Relaxed surfaces of SrLa3Ru2Cr2O12 (P1)

Miller indices refer to the conventional cell with roughly a = 5.5 Å, b = 5.5 Å, c = 7.8 Å, alpha = 90.1°, beta = 90.0°, gamma = 90.0°. A slab's termination, or an adsorbate's site, needn't be the most stable one. Unless it was free, the lattice is the bulk crystal's, which may come from another functional.

A (001) slab (4 Cr, 6 La, 24 O, 4 Ru and 2 Sr atoms, net moment 4.9 μB), relaxed in r2SCAN with the first 14 atoms held:
40
Lattice="5.5416 0 0 0.0021 5.5165 0 0 0 29.6804" pbc="T T F"
O 1.171 1.231 13.369
O 1.661 3.968 13.382
Ru 2.815 0.064 13.722
Ru 0.023 2.834 13.719
O 4.436 4.421 13.939
O 3.905 1.723 13.984
O 2.468 0.005 15.696
Sr 0.009 0.233 15.739
O 0.467 2.81 15.713
La 2.825 2.992 15.756
O 4.04 1.625 17.405
O 4.29 4.334 17.428
Cr 2.811 0.1 17.633
Cr 0.032 2.854 17.636
O 2.563 5.372 7.749
O 0.344 2.793 7.753
Sr 0.043 0.152 7.972
La 2.652 2.988 8.033
O 3.962 1.615 9.49
O 4.318 4.324 9.58
Cr 2.798 0.043 9.712
Cr 5.532 2.79 9.714
O 1.236 1.252 9.956
O 1.576 3.992 9.997
O 3.159 0.152 11.696
La 2.785 2.627 11.728
O 5.175 2.847 11.684
La 0.034 5.381 11.704
O 1.322 1.374 17.942
O 1.538 4.121 17.942
La 0.111 0.015 19.585
O 3.231 0.137 19.575
La 2.76 2.778 19.595
O 5.164 2.875 19.584
O 1.423 1.423 21.141
O 1.458 4.179 21.13
Ru 2.935 0.054 21.513
Ru 5.512 2.809 21.523
O 4.19 1.455 21.842
O 4.212 4.193 21.83

A (001) slab (4 Cr, 6 La, 24 O, 4 Ru and 2 Sr atoms, net moment 6 μB), relaxed in r2SCAN with the first 14 atoms held:
40
Lattice="5.5416 0 0 0.0021 5.5165 0 0 0 29.6804" pbc="T T F"
O 1.171 1.231 13.369
O 1.661 3.968 13.382
Ru 2.815 0.064 13.722
Ru 0.023 2.834 13.719
O 4.436 4.421 13.939
O 3.905 1.723 13.984
O 2.468 0.005 15.696
Sr 0.009 0.233 15.739
O 0.467 2.81 15.713
La 2.825 2.992 15.756
O 4.04 1.625 17.405
O 4.29 4.334 17.428
Cr 2.811 0.1 17.633
Cr 0.032 2.854 17.636
O 2.566 5.378 7.749
O 0.346 2.8 7.754
Sr 0.045 0.156 7.972
La 2.654 2.995 8.032
O 3.962 1.62 9.491
O 4.321 4.328 9.58
Cr 2.799 0.046 9.713
Cr 5.533 2.793 9.714
O 1.237 1.254 9.959
O 1.58 3.994 9.998
O 3.163 0.149 11.697
La 2.786 2.627 11.729
O 5.177 2.847 11.688
La 0.036 5.381 11.706
O 1.32 1.373 17.946
O 1.54 4.12 17.948
O 3.222 0.165 19.584
La 2.763 2.76 19.6
O 5.167 2.902 19.584
La 0.1 5.515 19.586
O 1.511 4.155 21.149
O 1.338 1.39 21.155
Ru 2.892 0.094 21.512
Ru 5.508 2.849 21.518
O 4.062 1.604 21.802
O 4.327 4.359 21.792

A (112) slab (8 Cr, 12 La, 48 O, 8 Ru and 4 Sr atoms, net moment 12 μB), relaxed in r2SCAN with the first 32 atoms held:
80
Lattice="7.8178 0 0 0.0657 11.0527 0 0 0 26.4176" pbc="T T F"
O 0.039 4.18 11.338
La 3.784 1.442 11.675
La 7.724 1.466 11.668
O 7.872 9.472 11.748
Ru 1.984 4.2 11.816
Ru 5.868 4.198 11.823
Cr 2.006 9.711 11.796
Cr 5.918 9.721 11.791
Sr 0.158 6.94 11.912
La 4.037 6.93 11.947
O 3.96 10.043 11.894
O 3.903 4.127 12.203
O 6.172 0.214 12.999
O 1.623 2.585 12.975
O 6.073 5.805 13.003
O 2.211 8.183 13.025
O 6.267 3.02 13.393
O 1.652 5.414 13.425
O 5.733 8.562 13.406
O 1.796 10.874 13.408
O 3.93 1.436 14.124
O 3.945 6.728 14.535
La 3.863 9.775 14.454
La 7.741 9.752 14.462
Ru 1.942 1.454 14.609
Ru 5.875 1.457 14.602
Cr 1.991 6.977 14.578
Cr 5.897 6.968 14.583
La 0.11 4.187 14.734
Sr 4.049 4.196 14.699
O 7.851 7.3 14.68
O 7.794 1.384 14.99
O 1.86 5.149 7.982
O 6.093 8.603 7.996
O 5.807 3.222 8.052
O 1.819 10.706 8.077
O 3.935 6.891 8.561
La 3.86 4.149 8.889
Sr 3.99 9.755 8.946
O 3.908 1.296 8.951
La 7.736 4.22 8.963
Ru 2.02 6.791 9.045
Ru 5.803 7.085 9.027
Cr 1.932 1.209 9.061
Cr 5.842 1.596 9.071
O 7.823 1.686 9.109
La 0.159 9.602 9.167
O 7.839 6.852 9.368
O 5.512 5.353 10.149
O 2.232 2.976 10.17
O 2.201 8.535 10.194
O 6.092 10.9 10.151
O 1.803 0.298 10.7
O 5.683 2.505 10.711
O 2.32 5.809 10.734
O 5.719 8.051 10.735
O 2.155 8.661 15.636
O 5.649 10.863 15.639
O 2.11 3.132 15.69
O 6.073 5.389 15.706
O 1.849 5.853 16.247
O 5.643 8.164 16.182
O 2.323 0.271 16.263
O 5.638 2.661 16.278
O 7.861 9.692 16.943
La 7.752 7.071 17.235
O 0.025 4.111 17.325
Cr 2.001 4.058 17.316
Cr 5.901 4.448 17.307
La 3.914 6.922 17.323
Ru 2.082 9.611 17.346
O 3.93 4.435 17.441
Ru 5.857 9.906 17.389
Sr 0.091 1.493 17.484
La 3.955 1.523 17.519
O 3.954 9.745 17.841
O 5.931 6.079 18.277
O 1.894 8.004 18.335
O 2.138 2.512 18.374
O 5.937 0.381 18.458

A (11-2) slab (8 Cr, 12 La, 48 O, 8 Ru and 4 Sr atoms, net moment 12 μB), relaxed in r2SCAN with the first 32 atoms held:
80
Lattice="7.8178 0 0 -0.0053 11.1462 0 0 0 26.3718" pbc="T T F"
O 7.786 9.814 11.478
La 3.754 1.234 11.788
La 7.694 1.226 11.764
O 3.9 3.683 11.811
Ru 1.912 4.168 11.797
Ru 5.845 4.161 11.794
Sr 0.092 7.043 11.818
La 3.971 7.079 11.828
Cr 1.926 9.709 11.8
Cr 5.831 9.714 11.809
O 7.764 4.548 11.87
O 3.879 9.664 12.048
O 1.746 0.169 12.97
O 6.142 2.548 13.026
O 2.31 5.73 12.986
O 6.007 8.127 12.96
O 6.036 10.932 13.346
O 1.7 2.955 13.421
O 5.484 5.309 13.417
O 1.586 8.546 13.355
O 3.864 1.435 14.241
La 3.767 3.993 14.527
Cr 1.91 1.335 14.572
Cr 5.822 1.33 14.563
La 7.645 4.001 14.551
O 7.791 6.45 14.574
Ru 1.918 6.928 14.557
Ru 5.803 6.935 14.56
O 3.838 7.315 14.633
La 0.044 9.846 14.591
Sr 3.983 9.81 14.581
O 7.776 1.285 14.811
O 1.68 3.109 8.006
O 5.757 10.753 8.022
O 5.977 5.212 8.096
O 1.863 8.739 8.094
O 3.894 1.65 8.897
O 3.894 7.04 8.882
Ru 1.958 1.557 9.029
Sr 3.943 4.228 8.971
La 3.844 9.626 8.989
La 7.783 9.665 9.048
Ru 5.829 1.222 9.051
La 7.807 4.357 9.097
Cr 5.822 6.787 9.106
Cr 1.965 7.136 9.126
O 0.012 0.968 9.198
O 7.81 6.954 9.155
O 5.714 8.589 10.142
O 6.1 2.942 10.18
O 2.061 5.367 10.155
O 2.266 10.935 10.228
O 5.625 0.237 10.728
O 5.632 5.874 10.735
O 2.1 8.125 10.695
O 1.645 2.472 10.769
O 2.061 5.182 15.602
O 6.18 8.566 15.621
O 5.67 2.964 15.651
O 2.074 10.837 15.654
O 5.533 0.151 16.157
O 2.073 2.51 16.189
O 5.647 5.69 16.198
O 1.603 8.118 16.2
O 7.747 4.161 17.14
Cr 1.92 4.272 17.229
Cr 5.761 3.92 17.26
La 7.693 6.737 17.252
La 3.792 6.845 17.293
O 3.834 9.349 17.336
Ru 5.786 9.483 17.291
Ru 1.874 9.848 17.311
La 3.927 1.419 17.363
Sr 7.765 1.369 17.375
O 7.707 9.966 17.397
O 3.839 4.112 17.451
O 1.861 5.916 18.209
O 5.767 2.391 18.312
O 5.86 7.773 18.278
O 2.095 0.214 18.383

A (010) slab (4 Cr, 6 La, 24 O, 4 Ru and 2 Sr atoms, net moment 5.9 μB), relaxed in r2SCAN with the first 16 atoms held:
40
Lattice="5.5416 0 0 -0.0255 7.8763 0 0 0 26.4064" pbc="T T F"
La 0.016 2.006 11.649
O 2.419 5.841 11.731
Cr 2.762 3.903 11.809
Ru 2.766 7.814 11.807
O 3.145 1.943 11.88
Sr 5.502 5.796 11.958
O 1.148 0.28 12.977
O 1.262 3.588 13.07
O 3.991 4.117 13.336
O 3.856 7.537 13.464
La 2.751 1.97 14.414
O 0.418 5.799 14.536
O 5.14 1.927 14.613
Cr 5.524 3.876 14.563
Ru -0.026 7.793 14.578
La 2.776 5.754 14.718
O 3.858 7.74 8.04
O 3.755 4.031 8.091
La 2.916 1.994 8.914
O 0.4 5.812 8.913
Ru 5.506 7.803 8.959
O 5.263 1.993 9.147
Cr 5.377 3.977 9.108
La 2.807 5.857 9.194
O 1.641 0.22 10.094
O 1.569 3.639 10.206
O 4.342 4.097 10.656
O 4.395 7.658 10.78
O 1.56 0.268 15.611
O 1.569 3.606 15.694
O 4.274 4.05 16.109
O 4.302 7.5 16.207
La 0.003 1.922 17.202
O 3.066 1.903 17.345
Cr 2.564 3.79 17.256
O 2.538 5.743 17.319
Ru 2.673 7.763 17.396
Sr 0.015 5.737 17.542
O 1.105 0.045 18.327
O 1.005 3.619 18.281

A (1-12) slab (8 Cr, 12 La, 48 O, 8 Ru and 4 Sr atoms, net moment 12 μB), relaxed in r2SCAN with the first 32 atoms held:
80
Lattice="7.8208 0 0 0.0308 11.1187 0 0 0 26.4638" pbc="T T F"
O 4.01 7 11.516
O 4.012 0.988 11.848
Ru 2.051 1.476 11.837
O 0.091 1.934 11.753
La 0.22 4.362 11.827
Sr 4.099 4.371 11.793
Cr 2.063 7.01 11.828
Cr 5.963 7.015 11.828
Ru 5.968 1.461 11.856
La 3.904 9.68 11.854
La 7.837 9.65 11.868
O 0.107 7.108 12.169
O 5.738 8.62 12.977
O 1.765 10.973 12.969
O 5.681 3.002 13.106
O 2.206 5.488 13.065
O 6.298 0.228 13.4
O 5.819 5.846 13.428
O 2.397 8.251 13.358
O 2.348 2.655 13.479
O 0.117 4.241 14.284
O 4.05 10.294 14.522
Sr 0.206 1.612 14.562
La 4.148 1.603 14.596
Cr 2.071 4.256 14.596
Cr 5.991 4.251 14.597
La 3.944 6.891 14.637
La 7.832 6.921 14.623
O 0.15 9.348 14.617
Ru 2.106 9.82 14.625
Ru 6.01 9.835 14.606
O 4.035 4.349 14.938
O 6.025 5.906 8.018
O 2.077 2.42 8.107
O 2.232 8.062 8.085
O 5.869 0.476 8.173
O 3.924 4.574 8.924
O 0.088 9.771 8.883
Sr 0.139 7.115 8.962
La 7.791 1.42 9.107
Ru 2.035 4.055 9.118
Ru 5.895 4.405 9.089
La 3.978 7.073 9.075
Cr 1.999 9.601 9.128
La 3.905 1.291 9.159
O 0.044 3.87 9.211
Cr 6.005 9.954 9.16
O 4.004 9.849 9.28
O 1.829 0.263 10.138
O 5.605 2.678 10.184
O 6.054 8.205 10.207
O 1.826 5.819 10.257
O 1.931 8.647 10.739
O 2.297 3.116 10.809
O 6.221 5.384 10.755
O 6.198 10.907 10.753
O 5.741 8.175 15.622
O 1.902 0.363 15.676
O 6.09 2.667 15.723
O 1.87 5.903 15.685
O 6.3 5.453 16.158
O 2.447 8.572 16.22
O 1.975 3.123 16.263
O 6.242 11.018 16.312
O 4.033 1.52 17.19
O 0.188 7.42 17.194
Cr 2.032 1.302 17.263
Cr 6.039 1.674 17.29
O 4.113 6.61 17.298
Ru 2.145 6.91 17.349
La 0.078 4.158 17.403
La 4.026 4.177 17.383
Ru 6.028 7.21 17.383
La 0.254 9.858 17.353
Sr 4.142 9.999 17.363
O 0.141 1.602 17.565
O 5.925 3.28 18.332
O 2.052 10.844 18.287
O 1.952 5.321 18.386
O 6.003 8.735 18.434

A (1-12) slab (8 Cr, 12 La, 48 O, 8 Ru and 4 Sr atoms, net moment 12 μB), relaxed in r2SCAN with the first 32 atoms held:
80
Lattice="7.8208 0 0 0.0308 11.1187 0 0 0 26.4638" pbc="T T F"
O 4.01 7 11.516
O 4.012 0.988 11.848
Ru 2.051 1.476 11.837
O 0.091 1.934 11.753
La 0.22 4.362 11.827
Sr 4.099 4.371 11.793
Cr 2.063 7.01 11.828
Cr 5.963 7.015 11.828
Ru 5.968 1.461 11.856
La 3.904 9.68 11.854
La 7.837 9.65 11.868
O 0.107 7.108 12.169
O 5.738 8.62 12.977
O 1.765 10.973 12.969
O 5.681 3.002 13.106
O 2.206 5.488 13.065
O 6.298 0.228 13.4
O 5.819 5.846 13.428
O 2.397 8.251 13.358
O 2.348 2.655 13.479
O 0.117 4.241 14.284
O 4.05 10.294 14.522
Sr 0.206 1.612 14.562
La 4.148 1.603 14.596
Cr 2.071 4.256 14.596
Cr 5.991 4.251 14.597
La 3.944 6.891 14.637
La 7.832 6.921 14.623
O 0.15 9.348 14.617
Ru 2.106 9.82 14.625
Ru 6.01 9.835 14.606
O 4.035 4.349 14.938
O 5.991 5.902 8.024
O 2.058 2.35 8.118
O 2.218 8.058 8.084
O 5.864 0.464 8.174
O 3.906 4.518 8.904
O 0.081 9.77 8.892
Sr 0.128 7.098 8.959
La 3.893 1.285 9.148
La 7.804 1.403 9.088
Ru 2.025 4.034 9.115
Ru 5.884 4.396 9.093
La 3.952 7.056 9.078
Cr 1.993 9.594 9.132
O 0.045 3.882 9.166
Cr 5.997 9.948 9.168
O 3.998 9.837 9.281
O 1.825 0.249 10.15
O 5.614 2.666 10.197
O 6.052 8.2 10.211
O 1.831 5.836 10.253
O 1.931 8.646 10.744
O 2.253 3.176 10.848
O 6.222 5.383 10.752
O 6.181 10.897 10.763
O 5.743 8.168 15.623
O 1.906 0.363 15.676
O 6.089 2.666 15.723
O 1.87 5.904 15.687
O 6.303 5.453 16.16
O 2.439 8.577 16.215
O 1.976 3.122 16.267
O 6.242 11.015 16.31
O 4.033 1.52 17.192
O 0.189 7.414 17.22
Cr 2.034 1.302 17.261
Cr 6.039 1.675 17.291
O 4.116 6.62 17.301
La 0.082 4.16 17.403
La 4.029 4.18 17.382
Ru 2.144 6.909 17.352
Ru 6.031 7.215 17.383
La 0.251 9.862 17.363
Sr 4.139 9.997 17.365
O 0.142 1.597 17.563
O 5.927 3.278 18.332
O 2.052 10.846 18.289
O 1.961 5.314 18.387
O 6.002 8.742 18.435
